Relaxed structures from a DFT study of an O vacancy near the interface of HfO2/SiO2 on Si(001)

They can include metastable forms and reference structures, such as a clean host or a free molecule. Learned potentials proposed many of the starting structures, and made any amorphous part.

A periodic cell (H4Hf33O129Si122, charge +1, net moment 1 μB), relaxed in HSE06:
288
Lattice="10.8885 0 0 0 10.8885 0 1.0762 -0.3654 37.9438" pbc="T T T"
O 2.852 2.707 0.114
O 8.315 8.088 0.189
Si 4.028 3.833 0.269
Si 9.458 9.241 0.281
Si 1.604 1.704 0.421
Si 2.004 7.035 0.387
Si 4.099 9.367 0.409
Si 7.2 6.949 0.496
Si 7.509 1.78 0.598
Si 9.175 3.556 0.615
Si 0.243 8.132 1.55
Si 2.836 0.035 1.613
Si 5.668 2.774 1.65
Si 8.488 -0.001 1.722
Si 3.036 5.445 1.711
Si 5.633 8.18 1.73
Si 0.109 2.75 1.841
Si 8.312 5.372 1.796
Si 4.271 1.371 2.97
Si 9.785 6.783 2.994
Si 1.532 9.524 2.993
Si 7.03 9.558 3.039
Si 1.563 4.148 3.057
Si 6.924 4.098 3.15
Si 4.347 6.791 3.117
Si 9.792 1.285 3.184
Si 5.633 0.024 4.369
Si 2.931 2.735 4.362
Si 8.354 2.702 4.419
Si 0.221 5.484 4.426
Si 2.919 8.184 4.368
Si 8.406 8.16 4.357
Si 5.651 5.465 4.525
Si 0.265 10.834 4.484
Si 4.288 9.543 5.743
Si 1.611 1.374 5.773
Si 6.985 1.364 5.76
Si 4.252 4.082 5.784
Si 9.735 4.09 5.753
Si 1.572 6.847 5.762
Si 7.062 6.837 5.791
Si 9.737 9.499 5.776
Si 2.959 0.023 7.137
Si 8.369 0.005 7.087
Si 0.219 2.735 7.108
Si 5.642 2.734 7.113
Si 2.916 5.48 7.11
Si 8.401 5.454 7.141
Si 0.212 8.165 7.139
Si 5.667 8.198 7.114
Si 9.72 1.372 8.447
Si 4.32 1.388 8.498
Si 1.565 4.128 8.461
Si 7.002 4.092 8.469
Si 4.298 6.821 8.464
Si 9.75 6.818 8.51
Si 1.575 9.538 8.471
Si 7.033 9.559 8.473
Si 5.703 0.037 9.838
Si 11.064 -0.005 9.794
Si 8.353 2.722 9.819
Si 2.962 2.803 9.801
Si 5.655 5.461 9.827
Si 2.96 8.197 9.827
Si 8.374 8.195 9.843
Si 11.109 5.46 9.853
Si 1.568 1.401 11.032
Si 4.321 4.127 11.236
Si 9.688 4.108 11.153
Si 1.595 6.84 11.186
Si 6.992 6.84 11.182
Si 4.365 9.551 11.168
Si 9.713 9.559 11.228
Si 7.031 1.377 11.252
Si 2.984 0.118 12.355
Si 11.066 2.683 12.383
Si 8.35 5.496 12.526
Si 11.12 8.202 12.535
Si 5.683 2.755 12.614
Si 2.978 5.541 12.572
Si 5.689 8.196 12.604
Si 8.338 -0.016 12.655
Si 1.531 4.069 13.66
Si 1.682 9.642 13.689
Si 4.285 1.346 13.892
Si 9.786 1.364 13.876
Si 9.739 6.851 13.886
Si 7.018 4.161 13.967
Si 4.264 6.937 14.031
Si 7.013 9.508 14.111
Si 2.624 2.553 15.019
Si 10.94 5.216 15.016
Si 0.566 0.229 15.088
Si 8.728 3.019 15.124
Si 3.296 8.817 15.162
Si 5.109 10.433 15.186
Si 5.875 5.786 15.288
Si 8.25 7.88 15.419
O 1.574 1.423 15.568
O 9.843 4.126 15.62
O 7.074 6.799 15.726
H 0.825 5.836 16.115
O 3.044 3.4 16.348
O 8.152 2.278 16.461
O 11.176 10.27 16.471
H 5.379 -0.037 16.592
O 2.516 8.731 16.639
O 5.201 5.396 16.722
O 8.912 8.126 16.918
Si 1.274 9.413 17.442
Si 2.599 3.456 17.894
Si 7.909 2.76 17.976
O 6.497 3.546 18.01
O 10.043 5.97 18.015
O 1.096 4.079 18.065
Si 5.346 4.668 18.141
Si 9.813 7.563 18.146
O 11.256 8.277 18.142
O 2.639 1.962 18.482
O 9.262 3.53 18.453
O 3.842 4.242 18.605
Si 10.525 4.55 18.634
O 1.872 10.344 18.62
O 7.638 1.489 18.907
O 5.928 5.61 19.332
Si 2.025 0.836 19.428
O 9.091 7.859 19.603
O 0.566 1.416 19.917
O 6.738 10.174 19.988
O 10.722 4.734 20.225
Si 7.613 0.636 20.25
O 9.185 0.304 20.579
O 2.928 0.612 20.745
Si 6.382 5.259 20.846
Si 10.454 1.108 21.127
O 7.831 4.617 21.116
Si 9.277 8.062 21.193
Hf 6.067 8.864 21.26
O 5.295 4.223 21.504
O 6.362 6.753 21.523
O 7.09 1.408 21.571
O 10.41 9.034 21.661
Hf 9.714 4.553 21.838
O 3.364 5.891 21.871
O 10.021 2.444 22.029
O 9.368 6.653 22.038
O 4.204 8.436 22.037
O 7.918 8.599 21.998
O 11.348 0.383 22.314
O 2.915 3.215 22.298
Si 3.951 4.45 22.326
O 1.615 7.77 22.286
Si 3.101 7.342 22.517
Hf 2.663 1.063 22.648
O 5.844 10.22 22.676
O 11.265 4.927 23.196
Hf 0.685 9.276 23.225
Hf 7.622 6.835 23.331
O 2.568 10.025 23.449
Hf 6.992 0.926 23.466
O 1.406 2.029 23.824
O 6.406 5.287 23.768
O 8.823 5.043 23.916
O 3.892 4.623 23.997
O 4.077 0.98 24.11
Hf 10.333 1.581 24.062
Hf 4.552 9.502 24.099
O 6.076 2.56 24.228
Hf 1.805 3.965 24.241
O 3.434 7.388 24.187
O 5.964 7.848 24.225
O 8.458 2.203 24.434
Hf 10.452 6.093 24.799
O 8.829 7.54 24.816
O 11.476 7.925 24.793
O 10.698 10.63 24.792
Hf 7.426 3.897 24.963
Hf 5.074 6.113 25.042
O 6.224 10.621 25.136
O 10.967 3.262 25.376
Hf 4.489 2.403 25.53
O 1.457 5.647 25.512
O 2.686 3.1 25.913
O 5.516 4.158 26.055
Hf 2.212 7.481 26.077
O 3.787 9.262 26.074
O 6.865 6.147 26.258
O 9.766 5.915 26.64
O 3.856 6.319 26.623
O 8.558 9.767 26.694
Hf 8.353 7.559 26.805
Hf 10.524 10.377 26.82
O 1.64 0.802 26.933
O 7.841 3.591 26.93
O 10.011 1.418 27.029
Hf 6.626 10.4 27.039
O 4.705 1.115 27.1
O 1.353 9.166 27.055
Hf 0.927 2.702 27.152
O 6.573 8.465 27.534
Hf 3.107 10.518 27.455
Hf 6.515 4.897 27.891
O 9.977 7.866 28.043
O 1.937 6.932 28.136
O 7.178 1.072 28.186
O 10.326 3.835 28.244
Hf 8.846 2.424 28.326
O 2.184 3.778 28.354
O 4.833 3.736 28.489
Hf 3.31 5.459 28.504
O 8.003 6.129 28.594
Hf 9.924 5.77 28.792
O 5.191 6.283 28.943
O 5.048 10.112 28.875
O 10.549 10.308 28.889
Hf 5.573 2.046 29.086
Hf 11.61 8.456 29.085
O 2.496 9.724 29.241
O 0.904 1.82 29.417
O 7.259 3.43 29.388
Hf 5.771 8.138 29.372
O 3.775 1.388 29.776
O 9.189 1.806 30.238
Hf 2.343 2.906 30.21
O 11.023 6.821 30.156
O 2.901 5.058 30.389
O 7.391 8.273 30.366
Hf 10.831 0.433 30.616
Hf 3.679 10.354 30.628
O 9.528 4.569 30.782
O 4.597 8.595 30.978
O 11.489 9.285 30.985
O 5.817 2.411 31.174
Hf 7.914 3.173 31.394
O 1.966 0.747 31.57
O 1.066 3.614 31.657
O 3.5 3.29 32.045
Si 10.58 4.408 31.99
Si 7.685 8.375 31.951
O 7.041 4.851 32.075
O 2.423 7.155 32.232
O 9.108 7.745 32.245
Hf 11.086 7.765 32.223
O 9.849 0.169 32.344
O 7.459 9.92 32.346
Si 4.827 2.501 32.48
Hf 2.525 5.125 32.475
O 7.723 1.67 32.646
O 11.252 5.711 32.649
O 6.478 7.529 32.735
O 3.147 9.751 32.702
O 4.246 0.984 32.752
Si 8.371 0.236 32.972
Si 2.706 0.393 32.997
O 4.724 5.885 32.96
Hf 4.055 7.88 33.009
O 9.767 3.499 33.087
Si 6.379 5.879 33.096
O 5.414 3.191 33.821
O 11.156 8.676 33.962
O 1.907 0.74 34.304
O 2.449 5.176 34.428
O 7.188 5.795 34.501
O 8.217 0.031 34.581
Si 9.969 3.377 34.757
O 3.41 7.579 34.836
O 11.497 2.827 35.086
O 3.47 2.471 35.296
O 8.768 2.457 35.271
O 9.616 4.859 35.274
O 9.252 7.411 35.259
Si 5.092 2.736 35.38
Si 10.737 8.097 35.403
O 6.175 1.518 35.545
Si 1.941 1.902 35.459
Si 8.475 6.011 35.49
Si 2.434 6.414 35.468
Si 7.786 1.202 35.606
O 11.816 6.94 35.726
O 5.412 3.769 36.592
O 10.804 9.185 36.623
O 1.871 1.207 36.908
O 2.859 5.864 36.926
O 7.853 5.956 36.98
O 8.138 0.757 37.097
H 5.813 9.568 37.134
H 10.706 3.6 37.214
O 4.085 7.873 37.878

A periodic cell (H4Hf33O129Si122), relaxed in HSE06:
288
Lattice="10.8885 0 0 0 10.8885 0 1.0762 -0.3654 37.9438" pbc="T T T"
O 2.868 2.706 0.166
O 8.328 8.095 0.22
Si 4.043 3.831 0.301
Si 9.474 9.245 0.273
Si 1.612 1.704 0.429
Si 2.013 7.03 0.384
Si 4.11 9.367 0.42
Si 7.213 6.953 0.505
Si 7.52 1.776 0.579
Si 9.186 3.552 0.619
Si 0.253 8.127 1.546
Si 2.841 0.031 1.619
Si 8.495 -0.003 1.716
Si 5.684 2.76 1.658
Si 3.038 5.444 1.723
Si 5.641 8.176 1.74
Si 8.319 5.365 1.8
Si 0.113 2.742 1.852
Si 4.281 1.36 2.975
Si 9.794 6.776 2.993
Si 1.538 9.514 2.994
Si 7.041 9.555 3.04
Si 1.567 4.141 3.064
Si 4.352 6.786 3.124
Si 9.793 1.276 3.188
Si 6.934 4.087 3.155
Si 5.638 0.01 4.373
Si 2.935 2.723 4.364
Si 8.358 2.69 4.425
Si 0.222 5.473 4.43
Si 8.411 8.15 4.356
Si 2.921 8.174 4.374
Si 5.653 5.45 4.526
Si 0.266 10.82 4.483
Si 4.291 9.529 5.746
Si 1.612 1.358 5.772
Si 6.987 1.35 5.763
Si 4.255 4.067 5.785
Si 9.738 4.077 5.757
Si 1.574 6.833 5.764
Si 7.065 6.822 5.788
Si 9.741 9.484 5.777
Si 2.957 0.005 7.137
Si 8.369 -0.014 7.087
Si 0.218 2.716 7.107
Si 5.641 2.716 7.115
Si 8.399 5.436 7.141
Si 2.916 5.462 7.11
Si 0.21 8.147 7.14
Si 5.667 8.178 7.114
Si 9.718 1.353 8.447
Si 4.318 1.367 8.498
Si 1.565 4.107 8.458
Si 7 4.072 8.469
Si 4.297 6.799 8.465
Si 9.748 6.798 8.509
Si 1.574 9.518 8.472
Si 7.033 9.537 8.47
Si 5.699 0.009 9.834
Si 11.058 -0.029 9.793
Si 8.347 2.698 9.818
Si 2.958 2.781 9.798
Si 5.65 5.437 9.829
Si 11.104 5.435 9.848
Si 2.954 8.17 9.827
Si 8.368 8.17 9.841
Si 1.564 1.378 11.026
Si 9.683 4.085 11.149
Si 7.022 1.35 11.247
Si 4.315 4.1 11.236
Si 1.588 6.81 11.184
Si 6.986 6.813 11.183
Si 4.363 9.52 11.165
Si 9.705 9.531 11.224
Si 2.981 0.09 12.342
Si 11.058 2.657 12.375
Si 8.343 5.467 12.525
Si 11.107 8.168 12.529
Si 8.323 -0.048 12.648
Si 5.672 2.723 12.612
Si 2.968 5.508 12.573
Si 5.678 8.162 12.607
Si 1.521 4.035 13.661
Si 1.679 9.609 13.664
Si 4.273 1.312 13.888
Si 9.773 1.334 13.857
Si 9.725 6.823 13.889
Si 7.011 4.125 13.962
Si 4.253 6.897 14.036
Si 7 9.476 14.111
Si 2.605 2.508 15.019
Si 10.929 5.185 15.014
Si 0.545 0.185 15.056
Si 8.717 2.979 15.12
Si 3.279 8.783 15.152
Si 5.094 10.399 15.183
Si 5.86 5.733 15.295
Si 8.227 7.848 15.422
O 1.554 1.372 15.552
O 9.833 4.088 15.602
O 7.051 6.762 15.707
H 0.818 5.811 16.105
O 3.031 3.344 16.347
O 8.142 2.226 16.445
O 11.124 10.198 16.408
H 5.363 -0.068 16.588
O 2.482 8.695 16.612
O 5.211 5.313 16.725
O 8.871 8.095 16.92
Si 1.222 9.362 17.404
Si 2.562 3.422 17.891
Si 7.902 2.686 17.973
O 6.465 3.43 18.01
O 1.071 4.075 18.015
O 9.998 5.919 17.964
Si 9.777 7.507 18.139
O 11.224 8.213 18.097
Si 5.343 4.584 18.152
O 9.24 3.491 18.424
O 2.519 1.936 18.483
O 3.827 4.175 18.599
Si 10.497 4.516 18.612
O 1.781 10.325 18.561
O 7.696 1.397 18.893
O 5.95 5.523 19.322
Si 1.861 0.805 19.398
O 9.085 7.776 19.602
O 11.264 1.339 19.846
O 6.654 10.183 20.065
O 10.719 4.704 20.189
Si 7.523 0.639 20.293
O 2.715 0.583 20.729
O 9.048 0.307 20.791
Si 6.399 5.215 20.851
O 7.857 4.593 21.123
Si 10.384 1.097 21.165
Si 9.301 8.013 21.192
Hf 6.105 8.825 21.341
O 6.913 1.495 21.51
O 5.308 4.189 21.515
O 6.364 6.689 21.541
O 10.428 9.032 21.556
O 3.397 5.918 21.726
Hf 9.752 4.539 21.846
O 4.216 8.511 22.02
O 7.967 8.534 22.018
O 10.023 2.46 22.053
O 9.435 6.62 22.068
O 1.656 7.841 22.144
O 2.927 3.216 22.28
Si 3.933 4.479 22.277
O 11.265 0.403 22.351
Si 3.114 7.349 22.427
Hf 2.748 1.022 22.628
O 4.637 0.513 22.948
O 11.319 4.869 23.181
Hf 0.669 9.261 23.163
Hf 6.571 0.868 23.34
Hf 7.622 6.753 23.326
O 2.492 10.05 23.495
O 6.437 5.193 23.814
O 1.495 2 23.874
O 3.864 4.719 23.922
O 8.843 4.887 23.914
Hf 4.554 9.51 23.993
Hf 10.394 1.679 24.102
O 3.401 7.32 24.075
O 5.979 7.769 24.112
O 8.319 1.948 24.185
Hf 1.892 3.943 24.252
O 5.84 2.321 24.586
O 11.446 7.846 24.648
O 10.574 -0.211 24.73
Hf 10.433 6.01 24.79
O 8.798 7.433 24.824
Hf 7.36 3.702 24.892
Hf 5.07 6.126 25.029
O 6.21 10.471 25.012
O 3.627 0.758 25.325
O 10.947 3.265 25.357
O 1.425 5.602 25.499
O 3.748 8.96 25.941
O 2.681 3.19 26.026
O 5.553 4.268 26.016
Hf 2.191 7.466 25.957
Hf 4.5 2.423 26.152
O 6.75 6.312 26.37
O 3.772 6.223 26.566
O 8.595 9.69 26.597
O 9.806 5.979 26.674
O 7.868 3.615 26.837
Hf 8.346 7.532 26.824
Hf 10.499 10.472 26.781
O 1.401 0.844 26.923
O 1.251 9.177 26.862
Hf 6.741 10.441 26.909
Hf 3.022 10.566 26.886
O 9.908 1.5 26.971
Hf 0.907 2.774 27.199
O 4.868 0.729 27.442
O 6.485 8.652 27.652
Hf 6.482 4.852 27.853
O 7.33 1.038 28.133
O 1.899 6.99 28.073
O 9.946 7.897 28.136
O 4.981 3.273 28.166
O 10.337 3.908 28.249
Hf 8.839 2.488 28.337
O 2.232 3.843 28.39
Hf 3.241 5.587 28.487
O 8.011 6.08 28.577
Hf 9.941 5.848 28.832
O 5.182 6.238 28.897
O 2.741 9.738 28.89
O 10.585 10.362 28.872
Hf 11.684 8.548 28.999
Hf 5.676 1.698 29.263
O 0.932 1.901 29.408
O 7.257 3.402 29.405
Hf 5.758 8.17 29.475
O 5.452 10.393 29.719
O 3.759 1.462 29.906
O 9.243 1.865 30.248
Hf 2.399 2.958 30.24
O 11.111 6.93 30.163
O 2.972 5.104 30.403
O 7.377 8.113 30.441
Hf 3.602 10.325 30.526
Hf 10.885 0.507 30.589
O 9.549 4.646 30.799
O 4.374 8.406 30.905
O 0.877 9.375 30.904
O 5.855 2.479 31.269
Hf 7.927 3.233 31.392
O 1.971 0.841 31.618
O 1.088 3.7 31.667
Si 10.601 4.486 32.006
Si 7.732 8.384 31.992
O 3.52 3.365 32.099
O 7.078 4.919 32.095
O 9.192 7.83 32.244
Hf 11.182 7.855 32.163
O 9.897 0.126 32.298
O 2.406 7.207 32.306
O 7.499 9.943 32.312
Si 4.844 2.581 32.546
Hf 2.535 5.182 32.475
O 7.823 1.706 32.634
O 11.257 5.801 32.654
O 3.236 9.826 32.703
O 6.522 7.588 32.824
Si 8.424 0.25 32.934
O 4.273 1.104 32.924
Si 2.764 0.462 33.006
O 4.748 5.945 32.974
Hf 4.068 7.942 33.008
O 9.812 3.564 33.109
Si 6.395 5.924 33.125
O 5.445 3.3 33.878
O 11.202 8.705 33.958
O 1.94 0.757 34.326
O 2.463 5.194 34.437
O 7.212 5.805 34.529
O 8.257 0.057 34.552
Si 10.01 3.41 34.766
O 3.431 7.607 34.853
O 11.531 2.854 35.115
O 8.814 2.479 35.279
O 9.65 4.88 35.319
O 9.277 7.433 35.266
O 3.5 2.505 35.357
Si 5.122 2.774 35.401
Si 10.767 8.117 35.383
O 6.214 1.557 35.542
Si 1.974 1.919 35.466
Si 8.504 6.031 35.499
Si 2.455 6.438 35.462
Si 7.823 1.225 35.577
O 11.84 6.967 35.746
O 5.442 3.778 36.644
O 10.811 9.196 36.624
O 1.888 1.22 36.923
O 2.874 5.87 36.925
O 7.872 5.976 36.991
O 8.163 0.763 37.075
H 5.829 9.57 37.15
H 10.738 3.606 37.231
O 4.099 7.872 37.9

A periodic cell (H4Hf33O129Si122, charge -1, net moment 1 μB), relaxed in HSE06:
288
Lattice="10.8885 0 0 0 10.8885 0 1.0762 -0.3654 37.9438" pbc="T T T"
O 2.865 2.714 0.187
O 8.325 8.106 0.235
Si 4.042 3.838 0.291
Si 9.473 9.253 0.259
Si 1.603 1.716 0.428
Si 2.012 7.039 0.361
Si 4.111 9.382 0.429
Si 7.205 6.963 0.496
Si 7.516 1.784 0.568
Si 9.183 3.561 0.623
Si 0.25 8.132 1.538
Si 2.833 0.041 1.626
Si 8.492 0.005 1.709
Si 5.681 2.766 1.657
Si 3.032 5.452 1.712
Si 5.638 8.182 1.747
Si 8.309 5.373 1.801
Si 0.106 2.747 1.86
Si 4.278 1.367 2.98
Si 9.79 6.782 2.992
Si 1.532 9.515 2.997
Si 7.041 9.562 3.043
Si 1.566 4.148 3.065
Si 4.343 6.789 3.124
Si 9.785 1.278 3.193
Si 6.929 4.091 3.159
Si 5.634 0.013 4.38
Si 2.931 2.728 4.371
Si 8.352 2.692 4.434
Si 0.216 5.476 4.433
Si 2.915 8.175 4.381
Si 8.408 8.153 4.361
Si 5.644 5.454 4.53
Si 0.258 10.82 4.489
Si 1.608 1.359 5.779
Si 6.983 1.35 5.776
Si 4.251 4.069 5.797
Si 9.735 4.078 5.766
Si 1.569 6.832 5.775
Si 7.06 6.824 5.795
Si 4.287 9.529 5.755
Si 9.736 9.483 5.79
Si 2.952 0.005 7.148
Si 8.362 -0.017 7.104
Si 0.214 2.714 7.121
Si 5.636 2.716 7.13
Si 2.908 5.459 7.126
Si 5.662 8.177 7.127
Si 8.393 5.435 7.152
Si 0.205 8.145 7.155
Si 9.716 1.347 8.464
Si 4.312 1.367 8.513
Si 1.559 4.101 8.48
Si 6.999 4.069 8.486
Si 4.293 6.796 8.48
Si 9.743 6.793 8.526
Si 1.57 9.516 8.487
Si 7.027 9.533 8.492
Si 11.055 -0.034 9.815
Si 8.346 2.692 9.839
Si 2.951 2.772 9.825
Si 5.645 5.431 9.847
Si 2.949 8.167 9.842
Si 5.692 0.011 9.854
Si 11.095 5.426 9.872
Si 8.365 8.162 9.864
Si 1.557 1.368 11.06
Si 9.681 4.069 11.184
Si 1.583 6.806 11.2
Si 6.984 6.8 11.207
Si 4.351 9.523 11.182
Si 9.703 9.523 11.25
Si 7.023 1.346 11.273
Si 4.313 4.092 11.259
Si 2.964 0.073 12.384
Si 11.057 2.641 12.423
Si 5.672 2.716 12.643
Si 8.331 5.443 12.559
Si 2.962 5.504 12.59
Si 5.676 8.168 12.612
Si 11.105 8.157 12.557
Si 8.325 -0.054 12.677
Si 1.529 4.029 13.697
Si 1.664 9.592 13.721
Si 4.272 1.299 13.914
Si 9.774 1.31 13.912
Si 9.724 6.8 13.906
Si 7.003 4.107 14.016
Si 4.25 6.911 14.03
Si 6.999 9.463 14.131
Si 10.926 5.169 15.048
Si 0.549 0.165 15.138
Si 2.618 2.503 15.058
Si 8.713 2.948 15.18
Si 3.275 8.768 15.2
Si 5.093 10.385 15.211
Si 5.84 5.755 15.3
Si 8.237 7.832 15.44
O 1.555 1.374 15.56
O 9.831 4.07 15.63
O 7.055 6.753 15.729
H 0.821 5.799 16.131
O 3.036 3.293 16.405
O 8.17 2.179 16.508
O 11.198 10.234 16.532
H 5.373 -0.076 16.61
O 5.091 5.411 16.698
O 2.494 8.662 16.661
O 8.914 8.093 16.91
Si 1.286 9.365 17.52
O 6.473 3.574 17.832
Si 7.845 2.73 18.003
Si 2.566 3.378 17.957
O 1.054 4 18.043
O 10.022 5.922 17.96
Si 5.304 4.655 18.109
Si 9.784 7.511 18.171
O 11.228 8.237 18.177
O 9.213 3.489 18.464
O 2.614 1.909 18.592
O 3.819 4.201 18.606
Si 10.49 4.51 18.636
O 1.955 10.273 18.667
O 7.406 1.541 18.971
O 5.937 5.582 19.264
Si 2.028 0.752 19.549
O 9.004 7.778 19.582
O 11.397 1.22 19.899
O 6.576 10.15 20.045
O 10.724 4.755 20.193
Si 7.447 0.624 20.299
O 9.036 0.313 20.482
Si 6.401 5.259 20.788
O 2.895 0.576 20.88
O 7.845 4.605 21.042
Si 10.332 1.043 21.079
Si 9.214 8.037 21.18
O 5.319 4.227 21.44
Hf 5.969 8.895 21.42
O 6.397 6.744 21.452
O 10.421 8.964 21.499
O 6.972 1.329 21.655
O 3.262 5.763 21.718
Hf 9.724 4.497 21.829
O 4.123 8.257 21.814
O 10.025 2.45 21.893
O 9.338 6.628 22.031
O 7.891 8.626 22.021
O 2.973 3.121 22.215
Si 3.948 4.389 22.24
O 1.55 7.692 22.176
O 10.946 0.276 22.363
Si 3.024 7.214 22.379
O 5.226 10.439 22.617
Hf 3.196 0.997 22.811
O 11.303 4.807 23.14
Hf 0.672 9.237 23.122
Hf 7.606 6.71 23.288
O 2.54 9.949 23.328
Hf 6.532 0.993 23.576
O 1.597 1.822 23.695
O 6.468 5.135 23.8
O 3.873 4.626 23.889
O 8.856 4.891 23.872
Hf 10.445 1.549 23.976
O 5.891 7.717 23.953
O 8.453 1.976 24.062
O 3.375 7.258 24.05
Hf 1.875 3.818 24.172
Hf 4.427 9.277 24.181
Hf 10.432 6.018 24.73
O 11.445 7.826 24.659
O 8.735 7.45 24.78
O 10.668 10.61 24.751
Hf 7.442 3.61 24.892
O 6.196 10.18 24.904
O 3.733 0.385 25.026
Hf 5.058 6.009 24.979
O 11.029 3.098 25.26
O 1.389 5.501 25.451
O 6.576 1.641 25.657
Hf 4.579 2.27 25.702
O 2.714 3.02 25.902
O 5.584 4.09 25.927
Hf 2.148 7.339 26.006
O 3.706 8.811 26.06
O 6.672 6.351 26.33
O 3.757 6.069 26.504
O 8.618 9.77 26.515
O 9.788 6.002 26.603
Hf 6.837 -0.214 26.741
Hf 8.298 7.606 26.779
Hf 10.528 10.437 26.785
O 1.455 0.796 26.864
O 7.933 3.731 26.885
O 1.274 9.135 26.876
Hf 3.034 10.526 26.911
O 9.933 1.469 27.033
Hf 0.937 2.736 27.151
O 4.672 0.909 27.365
O 6.522 8.838 27.579
Hf 6.512 4.914 27.837
O 9.977 7.941 28.023
O 1.932 6.911 28.066
O 7.26 1.111 28.245
O 10.371 3.923 28.203
Hf 8.834 2.517 28.326
O 2.23 3.813 28.326
O 4.901 3.693 28.454
Hf 3.387 5.49 28.477
O 8.025 6.173 28.527
Hf 9.953 5.87 28.73
O 5.208 6.419 28.848
O 2.765 9.735 28.862
O 10.617 10.338 28.876
Hf 0.835 8.524 28.966
Hf 5.58 1.883 29.186
O 0.934 1.882 29.37
O 7.28 3.478 29.403
Hf 5.767 8.345 29.381
O 5.38 10.489 29.666
O 3.722 1.519 29.921
O 11.058 6.954 30.119
O 9.266 1.896 30.249
Hf 2.363 2.993 30.197
O 2.906 5.13 30.377
O 7.373 8.221 30.383
Hf 3.585 10.371 30.52
Hf 10.88 0.515 30.564
O 9.538 4.653 30.784
O 4.405 8.489 30.906
O 0.929 9.371 30.88
O 5.853 2.494 31.249
Hf 7.925 3.246 31.362
O 1.938 0.856 31.625
O 1.073 3.708 31.664
Si 7.717 8.425 31.94
Si 10.59 4.505 31.984
O 3.517 3.406 32.069
O 7.084 4.925 32.101
Hf 11.166 7.877 32.117
O 9.178 7.874 32.205
O 9.883 0.106 32.273
O 2.403 7.229 32.269
O 7.465 9.969 32.328
Hf 2.521 5.204 32.442
Si 4.831 2.607 32.513
O 7.833 1.731 32.638
O 11.248 5.828 32.622
O 3.223 9.853 32.721
O 6.524 7.602 32.772
Si 8.418 0.266 32.917
O 4.244 1.142 32.916
Hf 4.07 7.968 32.947
Si 2.742 0.484 33.002
O 4.747 5.967 32.955
O 9.819 3.596 33.117
Si 6.393 5.951 33.097
O 5.429 3.312 33.862
O 11.195 8.709 33.935
O 1.926 0.784 34.331
O 2.45 5.216 34.416
O 8.276 0.08 34.546
O 7.199 5.847 34.519
Si 10.008 3.441 34.76
O 3.436 7.634 34.825
O 11.526 2.885 35.136
O 8.819 2.506 35.293
O 9.639 4.904 35.332
O 9.275 7.454 35.271
O 3.497 2.521 35.375
Si 5.119 2.786 35.379
Si 2.465 6.468 35.427
Si 10.77 8.13 35.36
O 6.218 1.576 35.532
Si 1.967 1.944 35.465
Si 8.491 6.056 35.484
Si 7.829 1.247 35.559
O 11.85 6.994 35.749
O 5.44 3.78 36.64
O 10.805 9.207 36.617
O 1.879 1.241 36.928
O 2.888 5.896 36.899
O 7.859 6.001 36.985
O 8.156 0.781 37.068
H 10.748 3.624 37.244
H 5.836 9.592 37.167
O 4.101 7.889 37.911
